Relaxed structures: Im-3m V(100) on Fm-3m MgO(100)

5 cells of V(100) on 5 of MgO(100), with [021] along [01-3]; the film is strained by −0.7% and −0.7% in the plane and +0.8% along its normal. The learned potential PET-MAD placed the film on the substrate, for up to three pairs of terminations. DFT then relaxed up to 6 Å on each side of the interface, with the rest of the substrate held and the rest of the film rigid, and the same atoms of each slab alone.

The interface (Mg45O45V40), relaxed in r2SCAN+rVV10:
130
Lattice="2.9591 5.9181 0 -5.9181 2.9591 0 0 0 43.2" pbc="T T F"
O -1.482 1.479 6.936
O -4.441 4.438 6.936
O -1.482 4.438 6.936
O 1.477 4.438 6.936
O -1.482 7.397 6.936
Mg -2.962 2.959 6.952
Mg -0.003 2.959 6.952
Mg -2.962 5.918 6.952
Mg -0.003 5.918 6.952
Mg 2.956 5.918 6.952
Mg -1.482 1.479 9.04
Mg -4.441 4.439 9.04
Mg -1.482 4.439 9.04
Mg 1.477 4.439 9.04
Mg -1.482 7.397 9.04
O -2.962 2.958 9.059
O -0.003 2.959 9.059
O -2.962 5.918 9.059
O -0.003 5.918 9.059
O 2.956 5.918 9.059
Mg -2.961 2.959 11.135
Mg -0.002 2.959 11.135
Mg -2.961 5.918 11.135
Mg -0.002 5.918 11.135
Mg 2.957 5.918 11.135
O -1.481 1.479 11.152
O -4.44 4.438 11.152
O -1.481 4.438 11.152
O 1.478 4.438 11.152
O -1.481 7.397 11.152
O 0 0 13.235
Mg -1.48 1.48 13.235
O -2.959 2.959 13.235
O 0 2.959 13.235
Mg -4.439 4.439 13.235
Mg -1.48 4.439 13.235
Mg 1.48 4.439 13.235
O -2.959 5.918 13.235
O 0 5.918 13.235
Mg -1.48 7.398 13.235
Mg 0 0 15.327
O -1.48 1.48 15.327
Mg -2.959 2.959 15.327
Mg 0 2.959 15.327
O -4.439 4.439 15.327
O -1.48 4.439 15.327
O 1.48 4.439 15.327
Mg -2.959 5.918 15.327
Mg 0 5.918 15.327
O -1.48 7.398 15.327
O 0 0 17.419
Mg -1.48 1.48 17.419
O -2.959 2.959 17.419
O 0 2.959 17.419
Mg -4.439 4.439 17.419
Mg -1.48 4.439 17.419
Mg 1.48 4.439 17.419
O -2.959 5.918 17.419
O 0 5.918 17.419
Mg -1.48 7.398 17.419
O -1.479 1.474 19.519
Mg -2.953 2.954 19.515
Mg -0.006 2.963 19.515
O -4.438 4.438 19.514
O -1.479 4.444 19.519
O 1.474 4.438 19.519
Mg -2.954 5.924 19.515
Mg 0 5.918 19.522
Mg 2.955 5.912 19.515
O -1.474 7.397 19.519
Mg -1.481 1.473 21.623
O -2.943 2.938 21.605
O -0.015 2.979 21.605
Mg -4.438 4.438 21.572
Mg -1.477 4.444 21.623
Mg 1.473 4.44 21.623
O -2.938 5.934 21.604
O 2.939 5.902 21.605
Mg -1.472 7.396 21.623
O 0 5.918 21.681
O -4.438 4.438 23.533
Mg 0.012 0.04 23.697
Mg 0.04 2.947 23.699
Mg -2.998 2.969 23.699
Mg -2.97 5.877 23.694
O -1.426 1.491 23.776
O -1.532 4.426 23.776
O 1.492 4.385 23.776
O -1.491 7.449 23.776
Mg 0.001 5.918 23.905
V -1.019 1.638 25.905
V 1.653 3.981 25.899
V -1.938 4.282 25.901
V -1.65 7.846 25.899
V 0.002 5.916 26.776
V -4.437 4.435 27.163
V -2.704 2.245 27.412
V -0.253 3.671 27.413
V 2.246 5.659 27.422
V -2.24 6.168 27.424
V -0.586 1.741 28.905
V -4.701 2.365 28.907
V 1.748 3.54 28.907
V -2.367 4.166 28.907
V 0.004 5.913 29.187
V -4.436 4.43 30.372
V -2.673 2.111 30.45
V -0.277 3.791 30.45
V 2.123 5.628 30.452
V -2.115 6.191 30.451
V -0.588 1.765 31.907
V -2.363 4.132 31.907
V 0.004 5.908 31.907
V -4.139 6.5 31.907
V -1.771 8.275 31.907
V -2.66 2.06 33.442
V -0.293 3.836 33.442
V -4.436 4.428 33.442
V 2.074 5.611 33.442
V -2.068 6.203 33.442
V -0.59 1.762 34.947
V -2.365 4.129 34.947
V 0.002 5.904 34.947
V -4.141 6.496 34.947
V -1.773 8.272 34.947
V -2.664 2.056 36.3
V -0.297 3.831 36.3
V -4.439 4.423 36.3
V 2.071 5.606 36.3
V -2.072 6.198 36.3

The strained slab of Im-3m V(100) alone (V40), relaxed in r2SCAN+rVV10:
40
Lattice="2.9591 5.9181 0 -5.9181 2.9591 0 0 0 24" pbc="T T F"
V -0.596 1.759 6.933
V -2.371 4.127 6.933
V -0.004 5.902 6.933
V -4.147 6.494 6.933
V -1.78 8.269 6.933
V -2.665 2.057 8.242
V -0.298 3.833 8.242
V -4.441 4.425 8.242
V 2.069 5.608 8.242
V -2.074 6.2 8.242
V -0.593 1.763 9.737
V -2.368 4.13 9.737
V -0.001 5.905 9.737
V -4.144 6.497 9.737
V -1.776 8.273 9.737
V -2.662 2.06 11.269
V -0.295 3.835 11.269
V -4.438 4.427 11.269
V 2.073 5.611 11.269
V -2.07 6.203 11.269
V -0.59 1.764 12.727
V -2.365 4.132 12.727
V 0.002 5.907 12.727
V -4.141 6.499 12.727
V -1.773 8.274 12.727
V -2.662 2.06 14.261
V -0.295 3.835 14.261
V -4.438 4.427 14.261
V 2.072 5.611 14.261
V -2.07 6.202 14.261
V -0.592 1.761 15.766
V -2.367 4.128 15.766
V 0 5.904 15.766
V -4.143 6.495 15.766
V -1.775 8.271 15.766
V -2.666 2.055 17.119
V -0.299 3.83 17.119
V -4.441 4.422 17.119
V 2.069 5.606 17.119
V -2.074 6.197 17.119
